Relaxed structures from a DFT study of Ba on Hf's site next to N on O's site in HfO2 (P21/c); at a 3-fold site of O

They can include metastable forms, forms that only their symmetry keeps from distorting, and reference structures, such as a clean host or a free molecule. Many lattices were held, and may come from another functional. Learned potentials proposed many of the starting structures, and made any amorphous part.

A supercell with the defect (1 Ba, 31 Hf, 1 N and 63 O atoms, charge +3), relaxed in r2SCAN:
96
Lattice="1.7293 0 -10.4475 9.3624 0 5.2101 -5.1136 -10.3633 0.0068" pbc="T T T"
O -1.349 -8.44 -9.09
Ba 3.231 -0.508 -9.112
O -0.704 -6.039 -8.619
O 1.041 -3.887 -7.95
O 1.011 -9.023 -7.915
N -1.762 -8.323 -7.918
O 1.638 -6.493 -7.72
O 1.429 -1.461 -7.713
O -1.437 -9.25 -7.099
O 3.376 -4.277 -7.013
Hf -0.017 -5.389 -6.74
Hf 5.064 -5.388 -6.745
Hf 5.339 -0.215 -6.541
Hf 2.254 -7.949 -6.263
Hf 7.298 -2.894 -6.334
Hf 2.146 -2.805 -6.307
O 3.875 -1.528 -6.201
O 3.979 -6.947 -6.059
O -1.254 -6.83 -5.943
O 5.811 -9.074 -5.376
O 5.685 -3.915 -5.357
O 0.62 -3.919 -5.326
O 0.679 -9.089 -5.246
O 1.114 -6.444 -5.121
O 6.269 -6.446 -5.109
O 6.259 -1.281 -5.095
O 1.126 -1.23 -5.117
O -2.15 -8.708 -4.456
O 8.013 -3.515 -4.478
O 2.986 -8.64 -4.387
O 2.937 -3.418 -4.429
Hf 9.676 -2.405 -4.157
Hf -0.451 -7.564 -4.12
Hf 4.733 -7.635 -4.107
Hf -0.468 -2.362 -4.149
Hf 4.651 -2.39 -4.123
Hf -3.383 -10.151 -3.671
Hf 1.761 -4.966 -3.719
Hf 6.866 -4.993 -3.696
Hf 1.8 -10.135 -3.622
O 3.48 -6.052 -3.473
O 3.459 -0.89 -3.386
O 8.572 -0.88 -3.415
O -1.67 -6.152 -3.333
O 5.309 -3.814 -2.752
O 0.173 -9.027 -2.678
O 0.155 -3.872 -2.733
O 5.307 -8.962 -2.564
O 0.69 -6.518 -2.507
O 5.759 -6.436 -2.498
O 0.66 -1.338 -2.546
O 5.789 -1.324 -2.525
O 2.5 -9.517 -1.762
O 2.5 -4.283 -1.809
O 7.641 -4.304 -1.841
O -2.659 -9.491 -1.703
Hf 4.168 -5.415 -1.601
Hf -0.885 -5.454 -1.495
Hf 4.219 -0.203 -1.544
Hf 9.402 -0.198 -1.549
Hf 1.235 -2.826 -1.163
Hf 6.513 -2.784 -1.15
Hf 1.332 -8 -1.103
Hf 6.289 -7.843 -0.969
O 3.055 -6.939 -0.836
O 8.185 -1.719 -0.818
O -2.07 -6.973 -0.682
O 2.955 -1.617 -0.665
O 4.908 -3.968 -0.183
O -0.298 -9.114 -0.066
O -0.215 -3.992 -0.112
O -0.001 -1.459 -0.111
O 4.832 -9.094 -0.038
O 0.329 -6.423 0.104
O 5.313 -6.423 0.124
O 5.373 -1.281 0.053
O 1.989 -8.599 0.848
O 7.165 -3.466 0.792
O 2.025 -3.248 0.907
Hf 3.971 -2.62 0.914
Hf 3.724 -7.561 1.098
Hf -1.1 -7.444 1.122
Hf 0.873 -10.155 1.506
Hf 6.077 -5.009 1.53
Hf 0.918 -4.893 1.541
O 2.638 -5.962 1.766
O 7.682 -0.871 1.789
O 4.394 -9.03 2.494
O 4.494 -3.911 2.465
O 4.622 -1.347 2.554
O 4.902 -6.535 2.699
O 1.531 -9.56 3.44
O 6.766 -4.37 3.423
Hf 8.417 -0.211 3.686
Hf 5.488 -7.934 4.051
O 7.106 -1.68 4.372

A supercell with the defect (1 Ba, 31 Hf, 1 N and 63 O atoms, charge +3), relaxed in HSE06:
96
Lattice="1.7293 0 -10.4475 9.3624 0 5.2101 -5.1136 -10.3633 0.0068" pbc="T T T"
O -1.34 -8.456 -9.069
Ba 3.204 -0.514 -9.107
O -0.707 -6.053 -8.604
O 1.05 -3.891 -7.958
O 1.022 -9.026 -7.917
N -1.746 -8.333 -7.912
O 1.629 -6.494 -7.716
O 1.416 -1.465 -7.708
O -1.437 -9.242 -7.105
O 3.385 -4.261 -7.03
Hf -0.022 -5.391 -6.742
Hf 5.057 -5.388 -6.746
Hf 5.34 -0.225 -6.535
Hf 2.259 -7.95 -6.26
Hf 7.307 -2.901 -6.334
Hf 2.146 -2.806 -6.309
O 3.869 -1.516 -6.197
O 3.967 -6.928 -6.038
O -1.263 -6.821 -5.932
O 5.82 -9.07 -5.386
O 5.697 -3.916 -5.366
O 0.688 -9.091 -5.25
O 0.631 -3.918 -5.334
O 6.262 -6.453 -5.102
O 1.103 -6.446 -5.115
O 6.246 -1.284 -5.091
O 1.117 -1.23 -5.114
O -2.144 -8.719 -4.472
O 8.028 -3.539 -4.5
O 2.998 -8.659 -4.404
O 2.946 -3.432 -4.447
Hf -0.472 -2.36 -4.151
Hf 9.665 -2.406 -4.157
Hf -0.459 -7.565 -4.124
Hf 4.732 -7.641 -4.105
Hf 4.647 -2.395 -4.121
Hf -3.379 -10.151 -3.672
Hf 1.763 -4.966 -3.721
Hf 6.872 -4.999 -3.697
Hf 1.802 -10.135 -3.62
O 3.47 -6.066 -3.456
O 3.451 -0.905 -3.372
O 8.557 -0.899 -3.396
O -1.681 -6.169 -3.318
O 5.322 -3.816 -2.764
O 0.181 -9.028 -2.682
O 0.169 -3.871 -2.74
O 5.304 -8.959 -2.556
O 0.68 -6.517 -2.501
O 5.753 -6.435 -2.494
O 0.651 -1.335 -2.544
O 5.779 -1.323 -2.521
O 7.653 -4.288 -1.861
O 2.506 -9.503 -1.778
O 2.511 -4.267 -1.827
O -2.65 -9.476 -1.722
Hf 4.161 -5.415 -1.606
Hf -0.887 -5.459 -1.495
Hf 4.214 -0.201 -1.544
Hf 9.398 -0.193 -1.549
Hf 1.237 -2.825 -1.165
Hf 6.519 -2.783 -1.152
Hf 1.336 -8 -1.104
Hf 6.282 -7.836 -0.964
O 3.047 -6.924 -0.821
O 8.174 -1.703 -0.8
O -2.074 -6.965 -0.668
O 2.945 -1.595 -0.645
O 4.912 -3.962 -0.191
O -0.288 -9.111 -0.069
O -0.2 -3.997 -0.123
O -0.012 -1.468 -0.113
O 4.838 -9.09 -0.035
O 0.323 -6.426 0.11
O 5.306 -6.425 0.129
O 5.368 -1.283 0.055
O 2 -8.615 0.831
O 7.177 -3.485 0.771
O 2.034 -3.26 0.889
Hf 3.974 -2.62 0.908
Hf 3.72 -7.561 1.098
Hf -1.096 -7.442 1.124
Hf 0.876 -10.152 1.506
Hf 6.085 -5.008 1.529
Hf 0.922 -4.891 1.54
O 2.628 -5.977 1.782
O 7.668 -0.892 1.809
O 4.403 -9.029 2.489
O 4.511 -3.91 2.455
O 4.606 -1.344 2.553
O 4.892 -6.533 2.706
O 1.548 -9.539 3.421
O 6.782 -4.355 3.403
Hf 8.413 -0.215 3.684
Hf 5.488 -7.932 4.044
O 7.089 -1.663 4.394

A supercell with the defect (1 Ba, 31 Hf, 1 N and 63 O atoms, charge +3), relaxed in PBEsol:
96
Lattice="1.7293 0 -10.4475 9.3624 0 5.2101 -5.1136 -10.3633 0.0068" pbc="T T T"
Ba 3.222 -0.471 -9.153
O -1.36 -8.402 -9.018
O -0.691 -6.017 -8.63
O 1.008 -9.023 -7.907
O 1.044 -3.877 -7.945
N -1.785 -8.358 -7.846
O 1.641 -6.491 -7.718
O 1.453 -1.448 -7.724
O -1.456 -9.325 -7.06
O 3.379 -4.28 -7.012
Hf -0.012 -5.391 -6.743
Hf 5.067 -5.391 -6.745
Hf 5.349 -0.228 -6.539
Hf 2.25 -7.954 -6.261
Hf 7.301 -2.897 -6.33
Hf 2.153 -2.804 -6.31
O 3.896 -1.553 -6.179
O 3.979 -6.952 -6.06
O -1.243 -6.848 -5.957
O 5.824 -9.076 -5.375
O 5.691 -3.919 -5.351
O 0.624 -3.918 -5.326
O 0.681 -9.093 -5.239
O 1.113 -6.443 -5.12
O 6.27 -6.444 -5.119
O 6.275 -1.283 -5.085
O 1.131 -1.228 -5.122
O 8.019 -3.509 -4.475
O -2.159 -8.688 -4.434
O 2.988 -8.639 -4.388
O 2.938 -3.419 -4.427
Hf -0.462 -2.358 -4.152
Hf 9.683 -2.399 -4.156
Hf -0.446 -7.563 -4.117
Hf 4.738 -7.626 -4.109
Hf 4.654 -2.384 -4.126
Hf -3.385 -10.145 -3.669
Hf 1.759 -4.96 -3.72
Hf 6.868 -4.989 -3.699
Hf 1.802 -10.131 -3.619
O 3.48 -6.053 -3.473
O 3.458 -0.886 -3.386
O 8.578 -0.878 -3.411
O -1.667 -6.141 -3.343
O 0.174 -9.027 -2.674
O 0.154 -3.873 -2.733
O 5.313 -3.814 -2.749
O 5.295 -8.958 -2.564
O 0.659 -1.339 -2.551
O 0.688 -6.521 -2.506
O 5.767 -6.442 -2.507
O 5.787 -1.325 -2.524
O 2.504 -9.52 -1.758
O 2.503 -4.284 -1.811
O 7.639 -4.312 -1.835
O -2.663 -9.496 -1.699
Hf 4.173 -5.418 -1.606
Hf 9.41 -0.203 -1.55
Hf -0.885 -5.462 -1.493
Hf 4.219 -0.207 -1.542
Hf 1.235 -2.831 -1.164
Hf 6.511 -2.787 -1.15
Hf 1.328 -8.005 -1.101
Hf 6.28 -7.845 -0.96
O 3.054 -6.94 -0.838
O 8.189 -1.723 -0.823
O -2.074 -6.982 -0.68
O 2.947 -1.613 -0.661
O 4.908 -3.964 -0.181
O -0.3 -9.113 -0.063
O -0.215 -3.991 -0.113
O -0.001 -1.458 -0.12
O 4.83 -9.098 -0.034
O 0.327 -6.421 0.105
O 5.307 -6.411 0.117
O 5.369 -1.277 0.051
O 1.987 -8.594 0.85
O 7.165 -3.456 0.794
O 2.019 -3.237 0.908
Hf 3.969 -2.615 0.917
Hf 3.722 -7.553 1.095
Hf -1.101 -7.443 1.13
Hf 0.869 -10.151 1.506
Hf 6.075 -4.998 1.529
Hf 0.915 -4.886 1.541
O 2.634 -5.959 1.766
O 7.684 -0.866 1.783
O 4.39 -9.026 2.492
O 4.492 -3.909 2.469
O 4.634 -1.351 2.553
O 4.9 -6.533 2.687
O 1.53 -9.563 3.439
O 6.766 -4.375 3.425
Hf 8.418 -0.214 3.678
Hf 5.483 -7.933 4.04
O 7.109 -1.677 4.373

A supercell with the defect (1 Ba, 31 Hf, 1 N and 63 O atoms, charge +3), relaxed in RPBE:
96
Lattice="1.7293 0 -10.4475 9.3624 0 5.2101 -5.1136 -10.3633 0.0068" pbc="T T T"
Ba 3.281 -0.471 -9.179
O -1.372 -8.389 -9.013
O -0.67 -5.989 -8.663
O 0.985 -9.019 -7.908
O 1.032 -3.862 -7.935
N -1.804 -8.365 -7.839
O 1.66 -6.491 -7.726
O 1.489 -1.425 -7.736
O -1.495 -9.358 -7.056
O 3.215 -9.616 -6.962
O 3.354 -4.315 -6.971
Hf -0.01 -5.387 -6.744
Hf 5.069 -5.387 -6.742
Hf 5.35 -0.222 -6.545
Hf 2.25 -7.949 -6.264
Hf 7.298 -2.889 -6.328
Hf 2.154 -2.789 -6.312
O 3.913 -1.574 -6.2
O 4.015 -7.004 -6.113
O -1.229 -6.871 -5.98
O 5.823 -9.086 -5.348
O 0.609 -3.919 -5.32
O 5.674 -3.922 -5.341
O 0.664 -9.093 -5.234
O 1.127 -6.439 -5.131
O 6.284 -6.439 -5.12
O 6.296 -1.278 -5.095
O 1.146 -1.222 -5.129
O -2.175 -8.668 -4.405
O 2.96 -8.596 -4.353
O 7.993 -3.461 -4.432
O 2.914 -3.387 -4.394
Hf -0.464 -2.362 -4.154
Hf 9.7 -2.393 -4.155
Hf -0.443 -7.566 -4.117
Hf 4.74 -7.633 -4.107
Hf 4.654 -2.386 -4.13
Hf -3.389 -10.15 -3.664
Hf 1.758 -4.963 -3.722
Hf 6.871 -4.987 -3.697
Hf 1.803 -10.133 -3.619
O 3.505 -6.016 -3.515
O 8.612 -0.832 -3.453
O -1.645 -6.11 -3.371
O 3.477 -0.856 -3.415
O 0.16 -9.023 -2.668
O 0.132 -3.872 -2.727
O 5.295 -3.812 -2.738
O 5.272 -8.952 -2.559
O 0.67 -1.345 -2.555
O 0.706 -6.524 -2.514
O 5.776 -6.444 -2.507
O 5.803 -1.329 -2.534
O 2.476 -4.318 -1.774
O 7.614 -4.348 -1.797
O 2.476 -9.56 -1.718
O -2.683 -9.527 -1.661
Hf 4.174 -5.414 -1.608
Hf 9.415 -0.198 -1.555
Hf -0.884 -5.453 -1.494
Hf 4.223 -0.206 -1.547
Hf 1.23 -2.828 -1.165
Hf 1.329 -8.003 -1.101
Hf 6.508 -2.785 -1.149
Hf 6.272 -7.845 -0.951
O 3.077 -6.977 -0.87
O 8.216 -1.761 -0.862
O -2.058 -7.005 -0.705
O 2.968 -1.654 -0.702
O 4.898 -3.974 -0.175
O -0.318 -9.123 -0.058
O -0.233 -3.982 -0.101
O 0.019 -1.435 -0.115
O 4.812 -9.103 -0.022
O 5.377 -1.276 0.047
O 0.341 -6.41 0.096
O 5.311 -6.405 0.121
O 7.135 -3.418 0.835
O 1.948 -8.549 0.898
Hf 3.964 -2.621 0.921
O 1.999 -3.2 0.952
Hf 3.715 -7.554 1.101
Hf -1.094 -7.445 1.122
Hf 0.867 -10.161 1.508
Hf 6.069 -5 1.536
Hf 0.917 -4.884 1.544
O 2.666 -5.908 1.724
O 7.715 -0.819 1.744
O 4.373 -9.023 2.507
O 4.476 -3.904 2.483
O 4.644 -1.35 2.545
O 4.915 -6.537 2.684
O 6.736 -4.412 3.467
Hf 8.419 -0.202 3.685
Hf 5.484 -7.934 4.049
O 7.148 -1.723 4.322
